Relaxed structures from a DFT study of these cases:
- an N dangling bond (backed by two Si) with added H near the interface of nitrided SiO2 on Si(001)
- an N dangling bond (backed by two Si) near the interface of nitrided SiO2 on Si(001)

They can include metastable forms and reference structures, such as a clean host or a free molecule. Learned potentials proposed many of the starting structures, and made any amorphous part.

A periodic cell (H6N9O79Si169, charge +1), relaxed in r2SCAN:
263
Lattice="12.1738 0 0 0 12.1738 0 0.1774 0.0424 29.7856" pbc="T T T"
O 0.753 5.749 0.142
O 4.86 9.853 0.144
O 7.211 2.584 0.282
Si 1.614 0.296 0.406
Si 10.684 11.728 0.368
Si 4.044 5.382 0.548
Si 8.756 3.044 0.56
O 1.316 3.38 0.611
Si 10.765 7.837 0.613
Si 6.362 10.362 0.593
Si 5.782 1.903 0.665
Si 8.478 6.988 0.739
Si 3.412 9.291 0.702
Si 0.078 6.31 1.577
Si 9.783 1.265 1.753
Si 1.415 2.218 1.765
Si 10.949 9.857 1.796
Si 4.856 3.658 1.898
Si 8.604 4.955 1.89
Si 3.747 7.297 1.855
Si 7.343 8.645 1.899
Si 6.11 0.028 1.997
Si 2.422 10.927 1.974
Si 11.642 1.847 3.109
Si 10.554 5.425 3.097
Si 1.843 6.754 3.125
Si 8.021 0.613 3.228
Si 6.734 4.316 3.202
Si 5.547 7.922 3.233
Si 9.167 9.278 3.239
Si 0.592 10.295 3.246
Si 3.084 2.977 3.258
Si 4.247 11.638 3.3
Si 9.856 7.322 4.444
Si 0.036 0.024 4.529
Si 7.374 2.472 4.542
Si 11.051 3.644 4.537
Si 2.434 4.887 4.493
Si 6.141 6.107 4.594
Si 1.252 8.503 4.589
Si 4.898 9.758 4.571
Si 3.702 1.244 4.688
Si 8.583 11.02 4.66
Si 9.203 3.076 5.9
Si 0.663 4.279 5.917
Si 4.271 5.49 5.887
Si 8.022 6.72 5.865
Si 11.6 7.915 5.92
Si 3.087 9.134 5.93
Si 6.726 10.375 5.94
Si 1.838 0.618 5.953
Si 5.571 1.859 5.956
Si 10.431 11.611 5.961
Si 6.142 0.02 7.309
Si 9.804 1.264 7.291
Si 1.262 2.468 7.293
Si 4.916 3.691 7.281
Si 8.597 4.909 7.264
Si 0.046 6.101 7.282
Si 3.692 7.303 7.281
Si 7.375 8.531 7.256
Si 11.021 9.751 7.287
Si 2.473 10.957 7.289
Si 7.983 0.626 8.641
Si 3.093 3.07 8.648
Si 6.751 4.314 8.626
Si 10.406 5.516 8.649
Si 5.538 7.915 8.621
Si 9.183 9.15 8.637
Si 4.302 11.579 8.643
Si 11.619 1.869 8.658
Si 1.87 6.709 8.652
Si 0.669 10.338 8.659
Si 0.061 0.013 9.981
Si 3.686 1.232 9.99
Si 7.368 2.469 9.964
Si 11.029 3.705 10.006
Si 2.506 4.902 10.027
Si 6.151 6.124 10.024
Si 9.788 7.336 10.021
Si 1.261 8.516 10.038
Si 4.904 9.736 9.989
Si 8.578 10.968 10.001
Si 5.529 1.856 11.298
Si 9.193 3.096 11.323
Si 6.732 10.347 11.334
Si 10.424 11.571 11.336
Si 1.872 0.606 11.364
Si 0.681 4.289 11.381
Si 4.326 5.544 11.405
Si 7.973 6.723 11.399
Si 11.601 7.934 11.406
Si 3.087 9.129 11.393
Si 9.84 1.263 12.621
Si 6.084 12.187 12.635
Si 1.312 2.446 12.713
Si 4.986 3.679 12.679
Si 8.589 4.876 12.745
Si 7.343 8.555 12.748
Si 2.425 10.943 12.749
Si 12.219 6.097 12.755
Si 3.711 7.361 12.828
Si 10.999 9.78 12.763
Si 7.962 0.665 13.854
Si 11.65 1.819 14.04
Si 3.188 3.06 14.018
Si 4.27 11.564 14.039
Si 6.772 4.253 14.11
Si 10.418 5.422 14.126
Si 1.828 6.737 14.146
Si 9.162 9.186 14.102
Si 5.568 7.981 14.197
Si 0.614 10.36 14.196
Si 8.529 11.136 15.307
Si 3.758 1.235 15.382
Si 7.411 2.365 15.361
Si 2.522 4.847 15.368
Si 9.792 7.292 15.38
Si 12.192 0.057 15.53
Si 11.047 3.573 15.489
Si 6.163 6.047 15.494
Si 4.962 9.888 15.55
Si 1.184 8.527 15.6
Si 5.756 1.29 16.626
Si 1.868 0.93 16.74
Si 9.37 2.417 16.668
Si 0.88 3.876 16.712
Si 4.171 5.823 16.725
Si 7.93 6.974 16.719
Si 6.618 11.232 16.693
Si 10.118 12.182 16.691
Si 3.194 8.893 16.802
Si 11.382 8.075 16.892
O 3.717 7.362 17.047
O 7.249 8.489 17.017
H 10.793 9.442 16.963
O 1.392 2.415 17.29
H 5.583 1.845 17.995
O 0.718 4.9 17.975
O 2.334 12.162 18.011
O 9.031 3.221 18.108
O 4.229 5.161 18.224
N 9.967 11.347 18.25
O 0.424 10.478 18.392
N 7.184 10.807 18.361
Si 7.049 9.102 18.519
N 3.02 9.494 18.452
Si 1.965 10.802 18.811
Si 8.414 6.69 19.014
O 5.582 8.721 19.05
Si 8.474 11.668 19.094
Si 11.199 7.468 19.247
Si 11.207 10.592 19.21
O 8.2 1.097 19.301
O 8.153 8.288 19.41
Si 8.381 2.702 19.499
Si 0.84 5.223 19.55
O 7.145 5.856 19.558
Si 4.078 8.726 19.604
Si 3.806 5.584 19.735
N 9.952 6.212 19.68
O 0.43 6.793 19.759
O 6.904 3.291 19.873
O 3.704 7.188 19.955
O 2.34 4.974 20.093
N 10.993 9.028 20.079
O 11.881 4.343 20.307
O 1.972 11.041 20.418
O 11.348 11.718 20.396
Si 6.542 4.731 20.535
O 8.764 11.155 20.616
Si 10.362 4.805 20.7
O 4.946 4.922 20.684
N 9.385 3.31 20.797
O 4.046 9.598 20.988
Si 10.086 11.701 21.413
Si 2.945 10.595 21.616
Si 10.706 9.047 21.792
O 7.331 4.974 21.938
O 9.825 0.914 22.1
O 9.416 8.201 22.249
Si 9.291 2.415 22.304
O 10.482 5.351 22.25
O 3.516 11.947 22.282
O 10.484 10.528 22.435
O 11.977 8.533 22.711
O 2.165 9.752 22.78
O 7.823 2.235 23.024
O 5.897 0.412 23.16
O 10.345 3.02 23.356
Si 7.035 5.629 23.378
Si 10.974 4.491 23.535
O 5.437 5.517 23.472
O 7.41 7.201 23.529
Si 4.332 0.312 23.556
O 0.412 4.417 23.605
Si 1.024 9.019 23.594
Si 8.71 8.154 23.716
Si 7.03 1.211 24.013
O 2.888 5.23 24.025
O 3.902 1.775 24.135
O 8.34 9.642 24.29
O 7.785 4.773 24.533
O 8.059 0.113 24.578
Si 4.37 5.411 24.645
O 1.49 7.852 24.583
Si 1.563 4.604 24.709
H 9.628 7.533 24.663
O 4.059 11.399 24.734
O 0.686 10.245 24.841
O 10.37 5.05 24.925
O 10.385 11.242 25.018
Si 8.764 10.959 25.135
O 6.211 1.923 25.262
Si 4.653 2.442 25.445
H 1.537 10.306 25.366
O 1.888 3.265 25.54
O 4.677 4.064 25.495
O 4.507 6.773 25.513
Si 8.966 4.639 25.639
O 5.321 9.391 25.849
O 1.056 5.608 25.858
Si 11.651 10.906 25.907
Si 0.896 7.176 25.954
Si 4.321 10.643 26.119
O 9.046 3.141 26.249
O 11.509 7.494 26.156
Si 5.255 7.866 26.445
O 2.887 9.967 26.598
O 0.358 12.062 26.555
O 8.448 10.773 26.701
O 8.691 5.651 26.848
O 6.738 7.394 26.789
N 3.773 2.022 26.891
O 11.314 9.851 27.041
Si 2.302 2.935 27.077
O 1.684 7.75 27.224
O 9.22 8.189 27.228
Si 10.814 8.344 27.346
O 4.784 11.697 27.26
O 10.782 1.481 27.456
Si 8.136 7.012 27.485
Si 9.378 2.27 27.585
O 1.144 2.051 27.739
O 4.282 8.001 27.739
Si 2.838 8.736 27.714
Si 12.23 0.89 27.826
N 8.22 1.048 27.844
H 7.254 1.352 27.838
O 2.359 4.256 28.034
Si 4.191 0.831 28.059
Si 8.448 11.555 28.128
O 9.537 3.307 28.833
O 11.342 7.939 28.793
O 9.865 11.344 28.906
O 2.918 0.423 28.972
O 5.35 1.443 29.002
O 7.288 10.838 28.992
O 7.931 6.807 29.055
H 5.12 5.624 29.165
O 2.552 9.247 29.196
N 0.198 0.139 29.381
Si 2.107 4.693 29.604

A periodic cell (H6N9O79Si169, net moment 1 μB), relaxed in r2SCAN:
263
Lattice="12.1738 0 0 0 12.1738 0 0.1774 0.0424 29.7856" pbc="T T T"
O 0.75 5.765 0.135
O 4.865 9.845 0.17
O 7.219 2.59 0.308
Si 10.7 11.719 0.336
Si 1.616 0.286 0.37
Si 8.769 3.045 0.558
O 1.293 3.406 0.643
Si 4.037 5.38 0.554
Si 10.771 7.876 0.597
Si 6.364 10.362 0.611
Si 5.786 1.912 0.668
Si 8.491 6.993 0.73
Si 3.419 9.276 0.723
Si 0.079 6.337 1.561
Si 9.796 1.257 1.737
Si 1.415 2.206 1.751
Si 10.947 9.872 1.81
Si 4.858 3.661 1.905
Si 8.615 4.961 1.887
Si 3.76 7.288 1.876
Si 7.352 8.642 1.906
Si 6.108 0.034 2.003
Si 2.422 10.934 1.968
Si 11.647 1.84 3.104
Si 10.562 5.438 3.093
Si 1.843 6.753 3.126
Si 8.03 0.615 3.22
Si 6.742 4.321 3.2
Si 5.56 7.917 3.245
Si 9.169 9.283 3.248
Si 0.598 10.301 3.248
Si 3.083 2.968 3.254
Si 4.245 11.64 3.302
Si 9.86 7.326 4.449
Si 0.039 0.025 4.534
Si 7.382 2.473 4.537
Si 11.058 3.647 4.526
Si 2.433 4.882 4.489
Si 6.151 6.104 4.603
Si 1.255 8.505 4.59
Si 4.902 9.758 4.572
Si 3.704 1.244 4.692
Si 8.582 11.026 4.663
Si 9.21 3.079 5.895
Si 0.665 4.277 5.916
Si 4.273 5.487 5.885
Si 8.029 6.721 5.872
Si 11.605 7.917 5.923
Si 3.09 9.133 5.931
Si 6.726 10.378 5.943
Si 1.84 0.62 5.957
Si 5.577 1.86 5.953
Si 10.433 11.612 5.964
Si 6.144 0.022 7.311
Si 9.807 1.267 7.291
Si 1.264 2.469 7.297
Si 4.92 3.69 7.281
Si 8.604 4.908 7.267
Si 0.049 6.1 7.283
Si 3.695 7.301 7.281
Si 7.378 8.533 7.26
Si 11.023 9.752 7.29
Si 2.475 10.956 7.291
Si 7.986 0.628 8.642
Si 6.755 4.314 8.626
Si 5.541 7.914 8.622
Si 9.186 9.15 8.641
Si 4.303 11.58 8.645
Si 11.621 1.869 8.661
Si 3.096 3.07 8.65
Si 10.411 5.515 8.653
Si 1.873 6.707 8.654
Si 0.672 10.338 8.663
Si 0.064 0.013 9.984
Si 3.687 1.232 9.993
Si 7.37 2.469 9.966
Si 11.032 3.704 10.01
Si 2.509 4.902 10.03
Si 6.154 6.123 10.025
Si 9.79 7.335 10.024
Si 1.264 8.514 10.041
Si 4.905 9.735 9.991
Si 8.58 10.97 10.002
Si 5.532 1.855 11.302
Si 9.194 3.095 11.326
Si 6.734 10.346 11.336
Si 10.426 11.57 11.34
Si 1.873 0.606 11.368
Si 0.685 4.288 11.385
Si 4.33 5.543 11.409
Si 7.975 6.722 11.403
Si 11.603 7.932 11.41
Si 3.089 9.128 11.397
Si 9.841 1.262 12.626
Si 6.085 12.185 12.638
Si 1.313 2.445 12.718
Si 4.989 3.677 12.683
Si 8.59 4.874 12.749
Si 12.221 6.095 12.76
Si 3.714 7.36 12.832
Si 7.343 8.555 12.75
Si 11 9.779 12.766
Si 2.427 10.942 12.753
Si 7.963 0.663 13.857
Si 11.651 1.818 14.046
Si 3.191 3.057 14.021
Si 4.273 11.561 14.043
Si 6.774 4.253 14.116
Si 10.419 5.42 14.129
Si 9.162 9.185 14.104
Si 1.831 6.736 14.151
Si 5.57 7.981 14.203
Si 0.615 10.358 14.199
Si 8.53 11.135 15.312
Si 3.76 1.231 15.386
Si 7.413 2.363 15.365
Si 2.526 4.843 15.372
Si 9.792 7.291 15.38
Si 12.19 0.053 15.535
Si 11.046 3.571 15.496
Si 6.167 6.049 15.502
Si 1.184 8.526 15.603
Si 4.962 9.887 15.558
Si 5.758 1.287 16.631
Si 1.869 0.921 16.744
Si 9.368 2.415 16.679
Si 0.883 3.871 16.715
Si 4.174 5.821 16.733
Si 7.935 6.974 16.729
Si 6.621 11.228 16.703
Si 10.117 12.18 16.7
Si 3.19 8.893 16.812
Si 11.382 8.072 16.89
H 10.795 9.44 16.948
O 3.712 7.36 17.036
O 7.255 8.491 17.019
O 1.394 2.408 17.287
H 5.584 1.849 17.997
O 0.727 4.891 17.975
O 2.337 12.155 18.011
O 9.024 3.217 18.114
O 4.234 5.167 18.231
N 9.964 11.344 18.25
O 0.419 10.483 18.386
N 7.186 10.804 18.365
Si 7.045 9.099 18.525
N 3.012 9.49 18.454
Si 1.959 10.8 18.824
Si 8.415 6.685 19.025
O 5.572 8.723 19.036
Si 8.477 11.664 19.107
Si 11.198 7.467 19.245
Si 11.203 10.582 19.214
O 8.197 1.093 19.299
O 8.141 8.28 19.419
Si 8.384 2.696 19.515
Si 0.844 5.224 19.552
O 7.147 5.842 19.552
Si 4.075 8.74 19.618
Si 3.812 5.592 19.746
N 9.954 6.205 19.679
O 0.434 6.793 19.737
O 6.908 3.287 19.891
O 3.711 7.195 19.959
O 2.345 4.978 20.092
N 10.975 9.021 20.055
O 11.886 4.343 20.305
O 1.967 11.038 20.422
O 11.342 11.707 20.397
Si 6.549 4.731 20.551
O 8.766 11.146 20.622
Si 10.367 4.798 20.708
O 4.951 4.925 20.69
N 9.396 3.297 20.802
O 4.052 9.628 20.98
Si 10.092 11.672 21.433
Si 2.921 10.584 21.646
Si 10.745 9.013 21.793
O 7.343 4.989 21.944
O 9.822 0.894 22.103
O 9.437 8.184 22.25
Si 9.309 2.4 22.317
O 10.483 5.341 22.254
O 3.48 11.951 22.298
O 10.494 10.493 22.436
O 12.05 8.466 22.587
O 2.171 9.717 22.772
O 7.844 2.242 23.037
O 5.847 0.508 23.088
H 0.611 0.826 23.267
O 10.381 3.008 23.348
Si 7.051 5.643 23.393
Si 10.99 4.487 23.54
O 5.454 5.527 23.478
O 7.439 7.209 23.545
Si 4.307 0.324 23.56
O 0.425 4.437 23.607
Si 0.954 9.102 23.618
Si 8.748 8.16 23.727
Si 6.989 1.229 23.991
O 2.9 5.238 24.005
O 3.855 1.778 24.154
O 8.394 9.645 24.305
O 7.796 4.775 24.542
O 7.926 0.074 24.573
Si 4.372 5.431 24.643
O 1.439 7.904 24.589
O 0.37 10.26 24.572
Si 1.574 4.638 24.715
H 9.665 7.524 24.667
O 4.151 11.401 24.743
O 10.379 5.034 24.928
O 10.293 11.445 25.088
O 6.186 1.957 25.24
Si 8.738 10.992 25.155
Si 4.629 2.46 25.439
O 1.879 3.291 25.547
O 4.662 4.082 25.497
O 4.511 6.791 25.507
Si 8.977 4.634 25.648
Si 11.666 10.913 25.744
O 1.096 5.649 25.86
O 5.358 9.391 25.889
Si 0.899 7.224 25.955
Si 4.355 10.653 26.144
O 11.502 7.445 26.219
O 9.052 3.133 26.253
Si 5.262 7.864 26.464
O 0.361 12.051 26.489
O 2.975 10.003 26.714
O 8.366 10.758 26.709
O 6.74 7.357 26.795
N 3.772 2.042 26.898
O 8.711 5.643 26.861
O 11.26 9.882 26.914
Si 2.288 2.931 27.076
O 1.697 7.775 27.233
O 9.216 8.191 27.251
Si 10.813 8.4 27.32
O 4.853 11.745 27.252
O 10.797 1.481 27.476
Si 8.146 7.007 27.487
Si 9.394 2.259 27.584
O 1.152 2.021 27.737
Si 2.865 8.739 27.735
Si 12.245 0.841 27.762
H 7.265 1.34 27.78
O 4.296 7.96 27.767
N 8.231 1.043 27.852
Si 4.209 0.845 28.048
O 2.339 4.244 28.05
Si 8.442 11.544 28.123
O 9.54 3.307 28.833
O 11.346 8.08 28.798
O 9.862 11.325 28.901
O 2.947 0.411 28.971
O 5.346 1.479 29.01
O 7.294 10.848 29.026
O 7.931 6.796 29.061
H 5.123 5.621 29.179
O 2.558 9.187 29.243
N 0.213 0.104 29.346
Si 2.095 4.697 29.606

A periodic cell (H6N9O79Si169, net moment 1 μB), relaxed in r2SCAN:
263
Lattice="12.1738 0 0 0 12.1738 0 0.1774 0.0424 29.7856" pbc="T T T"
O 0.709 5.825 0.158
O 4.871 9.89 0.2
Si 1.601 0.319 0.349
Si 10.681 11.768 0.307
O 7.23 2.574 0.379
Si 8.761 3.083 0.575
Si 4.001 5.41 0.554
Si 10.747 7.93 0.574
Si 6.365 10.422 0.609
Si 5.784 1.917 0.695
O 1.23 3.475 0.712
Si 8.453 7.039 0.668
Si 3.406 9.331 0.689
Si 0.042 6.393 1.577
Si 9.801 1.29 1.754
Si 1.397 2.233 1.76
Si 10.915 9.916 1.806
Si 4.848 3.696 1.907
Si 8.588 5.018 1.878
Si 3.733 7.331 1.865
Si 7.341 8.674 1.899
Si 2.403 10.97 1.972
Si 6.1 0.056 2.056
Si 11.645 1.85 3.123
Si 10.535 5.472 3.091
Si 1.825 6.786 3.127
Si 8.036 0.636 3.232
Si 6.731 4.349 3.195
Si 5.543 7.944 3.228
Si 9.155 9.302 3.247
Si 0.58 10.322 3.239
Si 3.081 2.984 3.254
Si 4.226 11.649 3.317
Si 7.376 2.5 4.543
Si 11.047 3.673 4.524
Si 2.423 4.904 4.488
Si 9.846 7.345 4.461
Si 0.031 0.035 4.551
Si 6.137 6.13 4.601
Si 1.242 8.527 4.596
Si 4.893 9.768 4.586
Si 3.695 1.264 4.702
Si 8.577 11.04 4.676
Si 9.209 3.09 5.897
Si 0.659 4.288 5.914
Si 4.267 5.499 5.883
Si 8.016 6.732 5.875
Si 11.597 7.927 5.929
Si 3.08 9.141 5.938
Si 6.721 10.388 5.949
Si 1.837 0.626 5.966
Si 5.576 1.867 5.955
Si 10.429 11.611 5.975
Si 6.142 0.03 7.319
Si 9.804 1.273 7.295
Si 1.259 2.477 7.301
Si 4.915 3.697 7.283
Si 8.598 4.915 7.271
Si 0.047 6.107 7.289
Si 3.688 7.306 7.29
Si 7.372 8.539 7.268
Si 11.018 9.753 7.305
Si 2.474 10.962 7.302
Si 7.989 0.625 8.646
Si 6.755 4.309 8.63
Si 5.538 7.912 8.628
Si 9.183 9.143 8.648
Si 11.622 1.863 8.663
Si 3.097 3.067 8.652
Si 10.409 5.511 8.655
Si 1.872 6.7 8.662
Si 0.673 10.33 8.669
Si 4.306 11.576 8.652
Si 3.69 1.226 9.999
Si 7.373 2.462 9.973
Si 11.032 3.695 10.012
Si 2.512 4.892 10.036
Si 6.156 6.117 10.029
Si 9.789 7.327 10.03
Si 1.266 8.507 10.048
Si 4.908 9.731 10.001
Si 8.582 10.964 10.008
Si 0.064 12.178 9.989
Si 5.54 1.837 11.306
Si 9.203 3.078 11.333
Si 6.742 10.332 11.344
Si 10.429 11.553 11.344
Si 1.879 0.584 11.368
Si 0.689 4.266 11.386
Si 4.338 5.526 11.413
Si 7.98 6.704 11.409
Si 11.604 7.918 11.413
Si 3.095 9.112 11.402
Si 9.846 1.239 12.633
Si 6.096 12.168 12.65
Si 1.314 2.416 12.715
Si 5.001 3.656 12.685
Si 8.601 4.855 12.754
Si 12.22 6.073 12.752
Si 3.723 7.341 12.832
Si 7.356 8.539 12.755
Si 11.006 9.762 12.772
Si 2.435 10.923 12.76
Si 7.976 0.638 13.877
Si 3.201 3.015 14.008
Si 11.66 1.779 14.052
Si 6.793 4.218 14.121
Si 10.432 5.396 14.138
Si 1.832 6.707 14.136
Si 9.174 9.162 14.117
Si 4.286 11.531 14.05
Si 5.584 7.955 14.202
Si 0.625 10.327 14.205
Si 2.519 4.801 15.331
Si 8.546 11.108 15.331
Si 3.776 1.202 15.389
Si 7.43 2.333 15.39
Si 9.818 7.27 15.391
Si 11.051 3.53 15.492
Si 6.191 6.021 15.486
Si 12.207 12.191 15.549
Si 1.19 8.484 15.596
Si 4.978 9.853 15.562
Si 5.77 1.254 16.647
Si 9.393 2.375 16.707
Si 0.892 3.826 16.7
Si 4.181 5.748 16.68
Si 7.956 6.941 16.732
Si 6.634 11.191 16.724
Si 10.143 12.134 16.732
Si 1.896 0.875 16.757
Si 3.2 8.833 16.797
Si 11.405 8.045 16.918
O 3.724 7.289 16.974
O 7.29 8.462 17.01
H 10.85 9.426 16.953
O 1.41 2.369 17.28
O 0.704 4.867 17.934
H 5.585 1.819 18.008
O 2.39 12.095 17.992
O 9.071 3.174 18.141
O 4.221 4.99 18.125
N 10.001 11.293 18.273
N 3.027 9.408 18.431
N 7.206 10.752 18.374
Si 7.044 9.045 18.528
O 0.482 10.466 18.485
Si 2.048 10.761 18.877
Si 8.42 6.633 19.031
O 5.566 8.639 18.985
Si 8.5 11.613 19.124
O 8.235 1.045 19.282
Si 11.21 7.43 19.283
Si 11.244 10.554 19.27
O 8.132 8.223 19.427
Si 8.42 2.643 19.543
Si 0.836 5.153 19.525
O 7.148 5.76 19.496
Si 3.804 5.41 19.648
Si 4.059 8.561 19.561
N 9.959 6.168 19.684
O 0.445 6.726 19.742
O 3.693 7.004 19.754
O 6.936 3.218 19.888
O 2.335 4.822 20.018
N 10.986 8.983 20.088
O 11.874 4.274 20.263
O 2.217 11.031 20.447
O 11.35 11.684 20.448
Si 6.552 4.664 20.524
O 4.947 4.802 20.614
O 8.778 11.112 20.64
Si 10.376 4.752 20.714
N 9.406 3.264 20.835
O 3.968 9.215 21.008
Si 10.086 11.656 21.474
Si 3.131 10.432 21.685
Si 10.74 8.988 21.833
O 7.318 5 21.909
O 9.801 0.877 22.138
O 10.527 5.328 22.238
O 9.428 8.162 22.281
O 4.149 11.448 22.298
Si 9.328 2.396 22.382
O 10.474 10.469 22.468
O 12.049 8.458 22.619
H 2.778 1.027 22.757
O 2.136 9.79 22.787
O 5.689 0.911 23.094
O 7.898 2.305 23.141
Si 4.051 0.607 23.403
O 10.451 3.01 23.358
Si 7.02 5.655 23.358
Si 11.032 4.504 23.548
O 5.437 5.469 23.491
O 7.366 7.236 23.491
O 0.463 4.49 23.637
Si 0.943 9.162 23.627
Si 8.674 8.177 23.729
Si 6.89 1.354 24.034
O 2.932 5.273 24.117
O 3.938 2.139 24.287
O 8.332 9.667 24.292
O 7.751 0.073 24.535
O 7.823 4.829 24.493
O 1.449 7.983 24.613
O 0.28 10.302 24.558
Si 4.413 5.502 24.719
H 9.54 7.533 24.713
Si 1.586 4.683 24.777
O 3.922 11.783 24.78
O 10.393 5.091 24.911
Si 8.621 11.04 25.124
O 10.185 11.502 25.084
O 6.283 2.091 25.405
O 4.574 6.956 25.415
Si 4.723 2.64 25.564
O 1.815 3.344 25.636
Si 8.977 4.731 25.619
O 4.756 4.282 25.732
O 5.245 9.597 25.722
Si 11.584 10.988 25.712
O 1.075 5.722 25.89
Si 0.902 7.297 25.966
Si 4.234 10.866 26.023
O 11.501 7.537 26.226
O 9.071 3.251 26.27
Si 5.259 8.089 26.345
O 0.272 12.146 26.443
O 6.753 7.634 26.733
O 2.893 10.15 26.661
O 8.274 10.803 26.696
O 8.649 5.777 26.791
O 11.226 9.984 26.928
N 3.819 2.18 27.017
Si 2.3 2.979 27.127
O 1.706 7.861 27.239
O 4.821 11.806 27.246
H 7.335 1.357 27.312
O 9.229 8.285 27.314
Si 10.823 8.491 27.326
Si 8.105 7.139 27.44
O 10.822 1.623 27.545
Si 9.39 2.349 27.574
Si 12.239 0.9 27.749
N 8.223 1.119 27.748
O 4.316 8.153 27.673
Si 2.86 8.881 27.666
O 1.206 2.015 27.801
Si 4.214 0.896 28.064
O 2.268 4.301 28.1
Si 8.403 11.627 28.079
O 11.381 8.172 28.805
O 9.492 3.373 28.854
O 9.822 11.439 28.88
O 2.961 0.425 29.003
O 7.864 6.862 29.016
O 7.292 10.944 29.049
O 5.357 1.443 29.076
H 5.065 5.661 29.166
O 2.571 9.29 29.202
N 0.201 0.124 29.336
Si 2.042 4.743 29.641
